Relaxed structures from a DFT study of Mn substituting for Ni at the (101) twin boundary in MnP-type NiSi

They can include metastable forms and reference structures, such as a clean host or a free molecule. Learned potentials proposed many of the starting structures, and made any amorphous part.

A slab (MnNi111Si112, net moment 2 μB), relaxed in r2SCAN with the first 40 atoms held:
224
Lattice="6.6893 7.5588 0 -6.6893 7.5588 0 0 0 38.27" pbc="T T F"
Ni -0.835 4.032 16.086
Ni -0.835 11.591 16.086
Ni 2.51 3.987 16.232
Si -2.513 5.596 16.167
Si 0.843 5.596 16.166
Si 4.176 5.596 16.167
Ni 2.51 11.546 16.232
Si 0.843 13.155 16.166
Ni -5.717 7.916 16.297
Ni -2.641 7.917 16.297
Ni 0.972 7.916 16.297
Ni 4.048 7.916 16.297
Ni -2.233 2.606 17.647
Ni 0.563 2.605 17.648
Ni -2.233 10.165 17.647
Ni 0.563 10.163 17.648
Si -0.835 8.24 17.679
Si 5.854 8.24 17.679
Si -4.179 8.942 17.774
Si 2.51 8.942 17.774
Si -4.178 5.164 18.203
Si 2.511 5.164 18.203
Si -0.835 4.461 18.295
Ni -2.232 6.383 18.331
Ni 0.562 6.382 18.329
Ni 4.457 6.383 18.331
Si -0.835 12.02 18.295
Ni 0.562 13.941 18.329
Ni -2.638 4.144 19.686
Ni 0.971 4.143 19.681
Ni -2.638 11.704 19.686
Ni 0.971 11.702 19.681
Si 0.845 1.825 19.814
Ni -4.18 7.777 19.752
Ni 2.509 7.777 19.752
Si -2.514 9.383 19.81
Si 0.845 9.383 19.814
Si 4.175 9.383 19.81
Ni -0.833 7.823 19.89
Ni 5.856 7.823 19.89
Ni -0.835 3.484 6.494
Ni 2.509 3.481 6.497
Si -4.181 5.721 6.549
Si 2.511 5.721 6.549
Ni -5.85 7.279 6.548
Ni -2.513 7.28 6.549
Ni 0.842 7.28 6.548
Ni 4.181 7.28 6.549
Ni -0.835 11.04 6.493
Ni 2.509 11.039 6.497
Si -0.836 5.727 6.551
Si -0.835 13.282 6.551
Si -0.835 1.275 7.085
Si -4.182 8.833 7.095
Si -0.836 8.831 7.087
Si 2.51 8.832 7.095
Si -2.506 3.148 7.881
Si 0.835 3.148 7.88
Si -2.506 10.707 7.881
Si 0.835 10.706 7.88
Si -2.507 6.268 8.539
Si 0.837 6.268 8.539
Si 4.184 6.268 8.539
Si 0.836 13.827 8.539
Ni -0.835 4.717 8.749
Ni 2.51 4.717 8.748
Ni -0.835 12.275 8.749
Ni 2.509 12.276 8.748
Ni 0.831 0.975 8.789
Ni -2.503 8.533 8.789
Ni 0.832 8.533 8.789
Ni 4.188 8.534 8.789
Ni -2.508 3.211 10.178
Ni 0.836 3.211 10.178
Ni -4.18 6.922 10.15
Ni -0.835 6.92 10.156
Ni 2.51 6.922 10.15
Ni 5.854 6.92 10.156
Ni -2.508 10.77 10.178
Ni 0.836 10.77 10.178
Si -0.837 1.619 10.32
Si -4.181 9.183 10.304
Si -0.837 9.178 10.319
Si 2.509 9.183 10.303
Si -0.834 4.714 10.988
Si 2.511 4.719 10.983
Si -0.834 12.272 10.988
Si 2.511 12.278 10.983
Si -5.854 6.637 11.705
Si -2.505 6.638 11.705
Si 0.835 6.638 11.705
Si 4.184 6.638 11.705
Si 0.837 2.176 12.283
Si -2.505 9.734 12.283
Si 0.837 9.735 12.283
Si 4.184 9.734 12.283
Ni -4.18 8.158 12.446
Ni 2.51 8.158 12.446
Ni -0.833 8.156 12.488
Ni 5.856 8.156 12.488
Ni -2.512 4.431 12.551
Ni 0.845 4.431 12.551
Ni -2.512 11.989 12.551
Ni 0.845 11.99 12.551
Ni -0.836 2.787 13.849
Ni -0.836 10.346 13.848
Ni -4.18 10.383 13.854
Ni 2.509 10.383 13.854
Ni -5.858 6.643 13.976
Ni -2.504 6.643 13.975
Ni 0.832 6.643 13.976
Ni 4.186 6.643 13.975
Si -0.836 5.077 14.112
Si -0.836 12.636 14.112
Si -4.18 5.074 14.173
Si 2.51 5.074 14.173
Si -4.18 8.181 14.674
Si 2.51 8.181 14.674
Si -0.835 8.145 14.798
Si 5.854 8.145 14.798
Si 0.834 2.522 15.405
Si -2.506 10.081 15.405
Si 0.834 10.081 15.405
Si 4.183 10.08 15.405
Si -2.504 6.31 20.573
Si 0.833 6.307 20.57
Si 4.183 6.311 20.573
Si 0.833 13.867 20.572
Si -0.833 4.373 21.18
Si -0.835 11.932 21.18
Si 2.508 4.409 21.304
Si 2.509 11.968 21.304
Si -4.178 8.862 21.808
Si 2.509 8.864 21.806
Si -0.838 1.306 21.866
Si -0.836 8.867 21.864
Ni -2.503 2.87 22.01
Ni 0.832 2.871 22.001
Ni -2.505 10.429 22.01
Ni 0.832 10.432 22.001
Ni -4.18 6.612 22.126
Ni -0.832 6.578 22.129
Ni 2.504 6.613 22.123
Ni -0.837 14.135 22.131
Ni -5.846 8.215 23.433
Ni -2.505 8.217 23.436
Ni 0.843 8.221 23.436
Ni 4.17 8.217 23.435
Ni -0.825 4.378 23.493
Ni 2.501 4.378 23.535
Ni -0.833 11.938 23.493
Ni 2.51 11.939 23.534
Si -2.497 5.951 23.675
Si 0.836 5.97 23.702
Si 4.176 5.951 23.674
Si 0.837 13.522 23.695
Si -2.502 2.862 24.276
Si 0.835 2.855 24.268
Si -2.51 10.421 24.276
Si 0.835 10.423 24.267
Si -4.184 8.499 24.989
Si -0.822 8.501 24.999
Si 2.497 8.507 25.003
Si 5.86 8.492 24.985
Si -0.815 5.4 25.65
Si -0.836 12.971 25.641
Si -4.181 5.42 25.655
Si 2.487 5.407 25.663
Ni -0.823 3.145 25.839
Ni 2.495 3.148 25.846
Ni -5.855 6.985 25.832
Ni -2.494 6.995 25.758
Ni 4.167 6.995 25.757
Ni -0.832 10.718 25.834
Ni 2.504 10.721 25.84
Ni 0.834 6.99 25.854
Ni -2.496 4.753 27.195
Ni 4.175 4.754 27.194
Ni -4.184 8.452 27.239
Ni 5.861 8.452 27.239
Ni 0.837 12.362 27.232
Ni 0.837 4.805 27.275
Ni -0.814 8.481 27.268
Ni 2.49 8.48 27.267
Si 0.837 2.516 27.445
Si -2.505 10.062 27.406
Si 0.837 10.083 27.415
Si 4.18 10.062 27.406
Si -2.494 6.93 27.982
Si 4.171 6.93 27.982
Si -5.852 6.989 28.194
Si 0.837 7.003 28.216
Si -4.155 5.041 28.816
Si -0.858 12.599 28.816
Si -0.852 5.064 28.862
Si 2.528 5.067 28.861
Si -0.88 1.956 29.253
Si -4.134 9.513 29.254
Si -0.868 9.569 29.303
Si 2.541 9.569 29.302
Ni 0.838 11.07 29.486
Ni -2.483 3.549 29.614
Mn 0.839 3.48 29.615
Ni -2.534 11.108 29.613
Ni -3.924 7.256 29.694
Ni -1.097 7.277 29.712
Ni 2.772 7.278 29.712
Ni 5.598 7.257 29.694
Si -2.515 5.766 31.004
Si 4.19 5.769 31.006
Ni -0.398 12.705 31.012
Ni 2.072 12.704 31.013
Ni -0.399 5.2 31.096
Ni 2.076 5.199 31.096
Si -5.852 7.135 31.066
Si 0.839 7.145 31.067
Si -2.515 8.872 31.144
Si 4.192 8.873 31.143
Ni -0.334 1.574 31.342
Ni -4.679 9.132 31.344
Ni -0.347 9.092 31.381
Ni 2.024 9.094 31.381
Si 0.836 10.969 31.858
Si 0.838 3.452 31.967

A slab (MnNi111Si112, net moment 3.7 μB), relaxed in r2SCAN with the first 40 atoms held:
224
Lattice="6.6893 7.5588 0 -6.6893 7.5588 0 0 0 38.27" pbc="T T F"
Ni -0.835 4.032 16.086
Ni -0.835 11.591 16.086
Ni 2.51 3.987 16.232
Si -2.513 5.596 16.167
Si 0.843 5.596 16.166
Si 4.176 5.596 16.167
Ni 2.51 11.546 16.232
Si 0.843 13.155 16.166
Ni -5.717 7.916 16.297
Ni -2.641 7.917 16.297
Ni 0.972 7.916 16.297
Ni 4.048 7.916 16.297
Ni -2.233 2.606 17.647
Ni 0.563 2.605 17.648
Ni -2.233 10.165 17.647
Ni 0.563 10.163 17.648
Si -0.835 8.24 17.679
Si 5.854 8.24 17.679
Si -4.179 8.942 17.774
Si 2.51 8.942 17.774
Si -4.178 5.164 18.203
Si 2.511 5.164 18.203
Si -0.835 4.461 18.295
Ni -2.232 6.383 18.331
Ni 0.562 6.382 18.329
Ni 4.457 6.383 18.331
Si -0.835 12.02 18.295
Ni 0.562 13.941 18.329
Ni -2.638 4.144 19.686
Ni 0.971 4.143 19.681
Ni -2.638 11.704 19.686
Ni 0.971 11.702 19.681
Si 0.845 1.825 19.814
Ni -4.18 7.777 19.752
Ni 2.509 7.777 19.752
Si -2.514 9.383 19.81
Si 0.845 9.383 19.814
Si 4.175 9.383 19.81
Ni -0.833 7.823 19.89
Ni 5.856 7.823 19.89
Ni -0.835 3.483 6.493
Ni 2.509 3.48 6.497
Si -4.18 5.721 6.548
Si 2.511 5.721 6.549
Ni -5.85 7.279 6.548
Ni -2.512 7.28 6.549
Ni 0.842 7.28 6.548
Ni 4.18 7.28 6.549
Ni -0.835 11.04 6.493
Ni 2.509 11.039 6.496
Si -0.836 5.726 6.551
Si -0.835 13.282 6.55
Si -0.835 1.274 7.085
Si -4.182 8.833 7.094
Si -0.836 8.831 7.086
Si 2.51 8.832 7.094
Si -2.506 3.148 7.88
Si 0.835 3.148 7.88
Si -2.506 10.707 7.88
Si 0.835 10.706 7.88
Si -2.507 6.268 8.539
Si 0.837 6.268 8.538
Si 4.184 6.268 8.539
Si 0.836 13.827 8.539
Ni -0.835 4.717 8.748
Ni 2.51 4.717 8.748
Ni -0.835 12.275 8.749
Ni 2.509 12.276 8.748
Ni 0.831 0.975 8.788
Ni -2.503 8.533 8.788
Ni 0.832 8.533 8.788
Ni 4.188 8.533 8.788
Ni -4.18 6.922 10.15
Ni 2.51 6.922 10.15
Ni -2.508 3.211 10.178
Ni 0.836 3.211 10.178
Ni -0.835 6.919 10.156
Ni 5.854 6.92 10.156
Ni -2.508 10.77 10.178
Ni 0.836 10.77 10.178
Si -0.837 1.619 10.32
Si -4.181 9.183 10.303
Si -0.837 9.178 10.319
Si 2.509 9.183 10.303
Si -0.834 4.714 10.988
Si 2.511 4.719 10.983
Si -0.834 12.272 10.988
Si 2.511 12.278 10.983
Si -5.854 6.637 11.704
Si -2.505 6.638 11.705
Si 0.835 6.638 11.704
Si 4.184 6.638 11.705
Si 0.837 2.176 12.283
Si -2.505 9.734 12.283
Si 0.837 9.735 12.283
Si 4.184 9.734 12.283
Ni -4.18 8.157 12.445
Ni 2.51 8.157 12.445
Ni -0.834 8.156 12.487
Ni 5.856 8.156 12.488
Ni -2.512 4.431 12.551
Ni 0.845 4.431 12.551
Ni -2.512 11.989 12.551
Ni 0.845 11.99 12.551
Ni -0.836 2.787 13.849
Ni -0.836 10.346 13.848
Ni -4.18 10.383 13.854
Ni 2.509 10.383 13.854
Ni -5.858 6.643 13.975
Ni -2.504 6.643 13.975
Ni 0.832 6.643 13.975
Ni 4.186 6.643 13.975
Si -0.836 5.077 14.112
Si -0.835 12.636 14.112
Si -4.18 5.074 14.173
Si 2.51 5.074 14.173
Si -4.18 8.181 14.673
Si 2.51 8.181 14.673
Si -0.835 8.145 14.798
Si 5.854 8.145 14.798
Si 0.835 2.522 15.405
Si -2.506 10.081 15.405
Si 0.835 10.081 15.405
Si 4.183 10.08 15.405
Si -2.506 6.311 20.571
Si 0.834 6.308 20.569
Si 4.186 6.31 20.572
Si 0.833 13.867 20.569
Si -0.834 4.373 21.176
Si -0.832 11.93 21.178
Si 2.508 4.408 21.302
Si 2.508 11.968 21.302
Si -4.182 8.864 21.81
Si 2.511 8.862 21.809
Si -0.835 1.305 21.869
Si -0.834 8.864 21.87
Ni -2.504 2.869 22.008
Ni 0.83 2.871 22.009
Ni -2.504 10.428 22.008
Ni 0.834 10.427 22.008
Ni -4.185 6.614 22.123
Ni -0.834 6.577 22.125
Ni 2.508 6.612 22.122
Ni -0.832 14.135 22.128
Ni -5.847 8.221 23.449
Ni -2.516 8.219 23.436
Ni 0.849 8.218 23.446
Ni 4.177 8.217 23.438
Ni -0.832 4.375 23.485
Ni 2.505 4.379 23.531
Ni -0.827 11.933 23.487
Ni 2.506 11.935 23.531
Si -2.507 5.953 23.666
Si 0.836 5.963 23.684
Si 4.186 5.951 23.67
Si 0.838 13.525 23.692
Si -2.511 2.859 24.275
Si 0.829 2.866 24.28
Si -2.502 10.422 24.274
Si 0.841 10.419 24.278
Si -0.833 0.942 25.013
Si -4.184 8.502 25.017
Si -0.834 8.5 25.002
Si 2.513 8.494 25.025
Si -0.843 5.402 25.616
Si 2.508 5.419 25.647
Si -0.82 12.959 25.625
Si -4.191 5.407 25.651
Ni -0.85 3.146 25.844
Ni 2.511 3.157 25.837
Ni -5.855 6.992 25.837
Ni -2.512 6.992 25.762
Ni 0.825 6.995 25.823
Ni 4.196 6.99 25.765
Ni -0.828 10.705 25.838
Ni 2.511 10.707 25.853
Ni -2.506 4.74 27.194
Ni 0.816 4.795 27.173
Ni -2.475 12.31 27.175
Ni 0.826 12.339 27.208
Ni -0.825 0.941 27.286
Ni -4.192 8.48 27.286
Ni -0.839 8.501 27.271
Ni 2.509 8.485 27.292
Si 0.844 2.509 27.396
Si -2.53 10.073 27.436
Si 0.85 10.063 27.427
Si 4.177 10.063 27.479
Si -2.497 6.94 27.989
Si 4.208 6.942 27.996
Si -5.85 6.977 28.187
Si 0.802 6.998 28.156
Si 2.501 5.077 28.709
Si -4.181 5.051 28.763
Si -0.836 5.054 28.769
Si -0.83 12.607 28.826
Si -0.888 9.591 29.336
Si -0.808 2.007 29.404
Ni 0.876 3.535 29.394
Si -4.155 9.522 29.435
Si 2.525 9.506 29.46
Ni 0.871 11.066 29.465
Ni -2.515 3.595 29.62
Ni -3.975 7.209 29.637
Ni 2.648 7.207 29.576
Ni 5.709 7.232 29.644
Ni -2.569 11.193 29.551
Ni -1.03 7.268 29.657
Si 4.163 5.937 30.837
Ni 2.086 5.105 30.95
Si -2.483 5.843 30.921
Ni -0.422 5.032 30.968
Si -5.816 6.995 31.037
Ni 2.131 12.65 30.996
Si 0.766 7.013 31.073
Mn -0.62 12.063 31.316
Ni -0.193 9.131 31.365
Si 4.283 9.534 31.363
Si -2.377 9.693 31.392
Ni -0.3 1.329 31.478
Ni -4.482 8.869 31.527
Ni 2.273 8.643 31.555
Si 0.955 3.179 31.661
Si 1.438 10.656 31.764

A slab (MnNi111Si112, net moment 4.1 μB), relaxed in r2SCAN with the first 40 atoms held:
224
Lattice="6.6893 7.5588 0 -6.6893 7.5588 0 0 0 38.27" pbc="T T F"
Ni -0.835 4.032 16.086
Ni -0.835 11.591 16.086
Ni 2.51 3.987 16.232
Si -2.513 5.596 16.167
Si 0.843 5.596 16.166
Si 4.176 5.596 16.167
Ni 2.51 11.546 16.232
Si 0.843 13.155 16.166
Ni -5.717 7.916 16.297
Ni -2.641 7.917 16.297
Ni 0.972 7.916 16.297
Ni 4.048 7.916 16.297
Ni -2.233 2.606 17.647
Ni 0.563 2.605 17.648
Ni -2.233 10.165 17.647
Ni 0.563 10.163 17.648
Si -0.835 8.24 17.679
Si 5.854 8.24 17.679
Si -4.179 8.942 17.774
Si 2.51 8.942 17.774
Si -4.178 5.164 18.203
Si 2.511 5.164 18.203
Si -0.835 4.461 18.295
Ni -2.232 6.383 18.331
Ni 0.562 6.382 18.329
Ni 4.457 6.383 18.331
Si -0.835 12.02 18.295
Ni 0.562 13.941 18.329
Ni -2.638 4.144 19.686
Ni 0.971 4.143 19.681
Ni -2.638 11.704 19.686
Ni 0.971 11.702 19.681
Si 0.845 1.825 19.814
Ni -4.18 7.777 19.752
Ni 2.509 7.777 19.752
Si -2.514 9.383 19.81
Si 0.845 9.383 19.814
Si 4.175 9.383 19.81
Ni -0.833 7.823 19.89
Ni 5.856 7.823 19.89
Ni -0.836 3.482 6.493
Ni 2.509 3.48 6.497
Si -4.18 5.721 6.549
Si 2.511 5.721 6.549
Ni -5.849 7.279 6.548
Ni -2.511 7.279 6.549
Ni 0.841 7.279 6.548
Ni 4.179 7.279 6.549
Ni -0.835 11.04 6.493
Ni 2.509 11.039 6.497
Si -0.835 5.725 6.551
Si -0.835 13.283 6.551
Si -0.835 1.273 7.085
Si -4.181 8.832 7.094
Si -0.836 8.831 7.086
Si 2.509 8.832 7.095
Si -2.506 3.148 7.881
Si 0.835 3.147 7.88
Si -2.506 10.706 7.88
Si 0.835 10.706 7.88
Si -2.506 6.268 8.539
Si 0.837 6.268 8.539
Si 4.184 6.268 8.539
Si 0.836 13.827 8.539
Ni -0.835 4.716 8.749
Ni 2.51 4.717 8.748
Ni -0.835 12.275 8.749
Ni 2.509 12.275 8.748
Ni 0.831 0.974 8.789
Ni -2.503 8.533 8.789
Ni 0.832 8.533 8.789
Ni 4.187 8.533 8.789
Ni 2.509 6.922 10.15
Ni -2.508 3.211 10.178
Ni 0.836 3.211 10.178
Ni -4.18 6.922 10.15
Ni -0.835 6.919 10.156
Ni 5.854 6.919 10.156
Ni -2.508 10.77 10.178
Ni 0.836 10.769 10.178
Si -0.837 1.619 10.32
Si -4.181 9.183 10.303
Si -0.837 9.178 10.32
Si 2.508 9.183 10.303
Si -0.834 4.713 10.988
Si 2.511 4.719 10.983
Si -0.834 12.272 10.988
Si 2.511 12.278 10.983
Si -5.854 6.637 11.705
Si -2.505 6.638 11.705
Si 0.835 6.638 11.705
Si 4.184 6.638 11.705
Si 0.837 2.176 12.283
Si -2.505 9.734 12.283
Si 0.837 9.735 12.283
Si 4.184 9.734 12.283
Ni -4.18 8.157 12.446
Ni 2.51 8.157 12.446
Ni -0.834 8.155 12.488
Ni 5.856 8.156 12.488
Ni -2.512 4.43 12.551
Ni 0.845 4.431 12.551
Ni -2.512 11.989 12.551
Ni 0.845 11.99 12.551
Ni -0.836 2.787 13.849
Ni -0.836 10.346 13.849
Ni -4.181 10.383 13.854
Ni 2.509 10.383 13.854
Ni -5.858 6.643 13.976
Ni -2.504 6.643 13.975
Ni 0.832 6.643 13.975
Ni 4.186 6.643 13.975
Si -0.836 5.077 14.112
Si -0.836 12.636 14.112
Si -4.18 5.074 14.173
Si 2.51 5.074 14.173
Si -4.18 8.181 14.674
Si 2.51 8.181 14.674
Si -0.835 8.145 14.798
Si 5.854 8.145 14.798
Si 0.834 2.522 15.406
Si -2.506 10.081 15.405
Si 0.834 10.081 15.405
Si 4.183 10.08 15.405
Si -2.506 6.31 20.571
Si 0.831 6.307 20.57
Si 4.185 6.311 20.575
Si 0.837 13.866 20.569
Si -0.835 4.373 21.178
Si -0.833 11.931 21.179
Si 2.508 4.41 21.305
Si 2.509 11.966 21.304
Si -4.175 8.863 21.807
Si 2.505 8.863 21.808
Si -0.829 1.305 21.865
Si -0.842 8.867 21.865
Ni -2.502 2.867 22.003
Ni 0.834 2.871 22.003
Ni -2.505 10.432 22.015
Ni 0.829 10.43 22.004
Ni -4.18 6.612 22.124
Ni -0.838 6.578 22.129
Ni 2.501 6.614 22.125
Ni -0.827 14.135 22.129
Ni -5.83 8.217 23.436
Ni -2.513 8.221 23.447
Ni 0.825 8.219 23.437
Ni 4.18 8.212 23.425
Ni -0.834 4.377 23.491
Ni 2.501 4.38 23.536
Ni -0.825 11.935 23.493
Ni 2.511 11.934 23.535
Si 4.185 5.945 23.66
Si -2.507 5.957 23.677
Si 0.83 5.967 23.696
Si 0.845 13.523 23.698
Si -2.502 2.852 24.265
Si 0.84 2.859 24.268
Si -2.51 10.427 24.285
Si 0.829 10.418 24.273
Si -0.818 0.931 24.978
Si -4.182 8.509 25.02
Si -0.835 8.5 25.021
Si 2.498 8.494 24.974
Si -0.834 5.406 25.631
Si -0.819 12.964 25.638
Si -4.182 5.407 25.655
Si 2.491 5.415 25.659
Ni 4.186 6.99 25.738
Ni -0.828 3.147 25.827
Ni -5.842 6.988 25.843
Ni -2.512 6.998 25.779
Ni 0.821 6.988 25.837
Ni -0.835 10.711 25.847
Ni 2.51 10.704 25.835
Ni 2.498 3.157 25.853
Ni 4.182 4.732 27.177
Ni -2.491 4.768 27.195
Ni 0.803 4.781 27.241
Ni 2.506 8.459 27.219
Ni 5.873 8.458 27.238
Ni 0.856 12.35 27.237
Ni -4.189 8.49 27.292
Ni -0.832 8.484 27.302
Si 0.831 2.507 27.432
Si 0.827 10.061 27.404
Si 4.199 10.065 27.38
Si -2.503 10.063 27.477
Si -2.51 6.946 28.011
Si 4.189 6.915 27.951
Si -5.829 6.992 28.203
Si 0.799 6.987 28.182
Si 2.51 5.02 28.767
Si -4.154 5.063 28.823
Si -0.85 12.594 28.775
Si -0.843 5.064 28.854
Si 2.602 9.551 29.203
Si -0.936 1.943 29.269
Si -0.816 9.542 29.431
Si -4.193 9.551 29.373
Ni 0.77 3.457 29.53
Ni 0.883 11.046 29.464
Ni -2.498 3.593 29.592
Ni 2.674 7.26 29.572
Ni 5.657 7.262 29.634
Ni -2.504 11.092 29.607
Ni -3.915 7.239 29.75
Ni -1.11 7.231 29.752
Ni 2.16 5.192 30.937
Si -2.502 5.664 30.977
Si -5.86 7.012 31.04
Ni 2.053 12.596 31.034
Ni -0.465 12.685 30.957
Ni -0.356 5.093 31.079
Si 0.864 7.084 31.061
Si 4.2 5.945 31.24
Si -2.579 8.943 31.168
Ni 1.913 9.157 31.191
Si 3.997 8.336 31.292
Ni -4.769 8.95 31.451
Ni -0.431 8.888 31.554
Mn -0.525 1.782 31.652
Si 0.547 10.889 31.789
Si 1.199 3.486 31.887

A slab (MnNi111Si112, net moment 3.5 μB), relaxed in r2SCAN with the first 40 atoms held:
224
Lattice="6.6893 7.5588 0 -6.6893 7.5588 0 0 0 38.27" pbc="T T F"
Ni -0.835 4.032 16.086
Ni -0.835 11.591 16.086
Ni 2.51 3.987 16.232
Si -2.513 5.596 16.167
Si 0.843 5.596 16.166
Si 4.176 5.596 16.167
Ni 2.51 11.546 16.232
Si 0.843 13.155 16.166
Ni -5.717 7.916 16.297
Ni -2.641 7.917 16.297
Ni 0.972 7.916 16.297
Ni 4.048 7.916 16.297
Ni -2.233 2.606 17.647
Ni 0.563 2.605 17.648
Ni -2.233 10.165 17.647
Ni 0.563 10.163 17.648
Si -0.835 8.24 17.679
Si 5.854 8.24 17.679
Si -4.179 8.942 17.774
Si 2.51 8.942 17.774
Si -4.178 5.164 18.203
Si 2.511 5.164 18.203
Si -0.835 4.461 18.295
Ni -2.232 6.383 18.331
Ni 0.562 6.382 18.329
Ni 4.457 6.383 18.331
Si -0.835 12.02 18.295
Ni 0.562 13.941 18.329
Ni -2.638 4.144 19.686
Ni 0.971 4.143 19.681
Ni -2.638 11.704 19.686
Ni 0.971 11.702 19.681
Si 0.845 1.825 19.814
Ni -4.18 7.777 19.752
Ni 2.509 7.777 19.752
Si -2.514 9.383 19.81
Si 0.845 9.383 19.814
Si 4.175 9.383 19.81
Ni -0.833 7.823 19.89
Ni 5.856 7.823 19.89
Mn -0.835 11.064 6.108
Ni -0.836 3.458 6.489
Ni 2.549 3.472 6.513
Si -4.163 5.677 6.518
Si 2.494 5.685 6.523
Ni 0.871 7.264 6.55
Ni 2.47 11.024 6.513
Si -0.832 13.431 6.542
Si -0.838 5.72 6.552
Ni -5.735 7.311 6.557
Ni -2.548 7.262 6.551
Ni 4.073 7.314 6.558
Si -0.833 1.234 7.074
Si -0.839 8.79 7.088
Si -4.136 8.859 7.137
Si 2.465 8.854 7.143
Si -2.515 3.143 7.872
Si 0.845 3.144 7.872
Si -2.458 10.709 7.89
Si 0.787 10.706 7.889
Si -2.498 6.257 8.542
Si 0.827 6.257 8.541
Si 4.174 6.27 8.527
Si 0.849 13.829 8.527
Ni -0.835 4.698 8.746
Ni 2.507 4.716 8.749
Ni -0.833 12.288 8.709
Ni 2.513 12.273 8.749
Ni 0.823 0.975 8.793
Ni -2.467 8.528 8.801
Ni 0.793 8.527 8.801
Ni 4.198 8.534 8.794
Ni -4.17 6.919 10.148
Ni 2.499 6.919 10.147
Ni -2.511 3.203 10.176
Ni 0.839 3.204 10.175
Ni -0.836 6.912 10.162
Ni 5.854 6.915 10.151
Ni -2.501 10.773 10.183
Ni 0.828 10.772 10.183
Si -0.836 1.617 10.324
Si -4.174 9.181 10.293
Si 2.501 9.18 10.292
Si -0.837 9.173 10.354
Si -0.834 4.705 10.986
Si 2.509 4.716 10.983
Si -0.834 12.279 10.972
Si 2.513 12.274 10.983
Si -5.849 6.638 11.7
Si -2.504 6.631 11.71
Si 0.834 6.631 11.709
Si 4.179 6.639 11.7
Si 0.839 2.173 12.282
Si -2.506 9.734 12.291
Si 0.837 9.734 12.29
Si 4.182 9.73 12.282
Ni -4.177 8.156 12.444
Ni 2.507 8.156 12.443
Ni 5.856 8.149 12.483
Ni -0.834 8.151 12.498
Ni -2.508 11.99 12.545
Ni 0.842 11.99 12.545
Ni -2.512 4.426 12.552
Ni 0.845 4.427 12.552
Ni -0.836 2.785 13.847
Ni -0.836 10.346 13.852
Ni -4.181 10.383 13.854
Ni 2.509 10.383 13.854
Ni -5.858 6.642 13.972
Ni -2.504 6.642 13.978
Ni 0.831 6.642 13.978
Ni 4.186 6.642 13.971
Si -0.836 5.075 14.111
Si -0.835 12.635 14.11
Si -4.181 5.074 14.172
Si 2.511 5.074 14.172
Si -4.18 8.18 14.673
Si 2.51 8.18 14.672
Si -0.835 8.146 14.805
Si 5.854 8.144 14.796
Si 0.833 2.521 15.405
Si -2.507 10.081 15.406
Si 0.836 10.081 15.407
Si 4.184 10.08 15.404
Si -2.505 6.31 20.572
Si 0.833 6.307 20.57
Si 4.184 6.311 20.572
Si 0.833 13.866 20.57
Si -0.834 4.372 21.178
Si -0.834 11.931 21.178
Si 2.508 4.408 21.302
Si 2.508 11.967 21.302
Si -4.18 8.863 21.81
Si 2.509 8.863 21.81
Si -0.835 1.306 21.867
Si -0.835 8.865 21.867
Ni -2.504 2.869 22.01
Ni 0.832 2.871 22.004
Ni -2.504 10.428 22.01
Ni 0.832 10.429 22.004
Ni -4.183 6.613 22.123
Ni -0.834 6.577 22.128
Ni 2.506 6.613 22.123
Ni -0.834 14.136 22.128
Ni -5.845 8.218 23.443
Ni -2.512 8.217 23.439
Ni 0.843 8.218 23.443
Ni 4.177 8.216 23.438
Ni -0.829 4.377 23.489
Ni 2.505 4.378 23.531
Ni -0.828 11.936 23.489
Ni 2.505 11.936 23.531
Si -2.505 5.95 23.669
Si 0.837 5.966 23.692
Si 4.184 5.95 23.668
Si 0.837 13.525 23.692
Si -2.506 2.86 24.275
Si 0.835 2.861 24.274
Si -2.506 10.42 24.275
Si 0.834 10.42 24.274
Si -0.828 0.939 25.005
Si -4.185 8.504 25.011
Si -0.828 8.498 25.005
Si 2.504 8.503 25.01
Si -4.188 5.414 25.646
Si -0.829 5.406 25.632
Si 2.501 5.414 25.646
Si -0.829 12.965 25.632
Ni -0.837 3.151 25.838
Ni 2.509 3.154 25.844
Ni -5.855 6.988 25.838
Ni -2.508 6.994 25.758
Ni 0.834 6.988 25.838
Ni 4.182 6.994 25.758
Ni -0.837 10.71 25.838
Ni 2.509 10.713 25.843
Ni -2.505 4.74 27.178
Ni 4.184 4.741 27.177
Ni 0.836 4.794 27.214
Ni 0.837 12.353 27.214
Ni -4.193 8.473 27.277
Ni -0.821 8.473 27.276
Ni 2.496 8.472 27.276
Ni 5.869 8.472 27.275
Si 0.837 2.508 27.406
Si -2.508 10.057 27.444
Si 0.837 10.067 27.406
Si 4.182 10.056 27.443
Si -2.506 6.924 27.981
Si 4.183 6.924 27.981
Si -5.852 6.981 28.199
Si 0.837 6.981 28.199
Si -4.161 5.038 28.79
Si -0.853 5.038 28.791
Si 2.528 5.038 28.789
Si -0.852 12.597 28.79
Si -0.847 1.982 29.341
Si -4.17 9.54 29.348
Si -0.847 9.541 29.343
Si 2.519 9.54 29.346
Ni 0.837 3.505 29.449
Ni 0.837 11.063 29.449
Ni -2.508 3.542 29.617
Ni -2.508 11.102 29.617
Ni -3.93 7.231 29.693
Ni -1.085 7.232 29.694
Ni 2.76 7.231 29.693
Ni 5.604 7.233 29.693
Ni -0.412 5.07 30.995
Ni 2.09 5.072 30.993
Si -2.507 5.746 30.985
Si 4.183 5.747 30.986
Ni -0.413 12.629 30.994
Ni 2.089 12.63 30.994
Si -5.853 7.018 31.051
Si 0.838 7.018 31.051
Si -2.505 8.931 31.166
Si 4.185 8.93 31.165
Ni -0.339 1.405 31.417
Ni -4.669 8.955 31.427
Ni -0.339 8.962 31.418
Ni 2.021 8.957 31.425
Si 0.846 3.3 31.796
Si 0.842 10.859 31.796
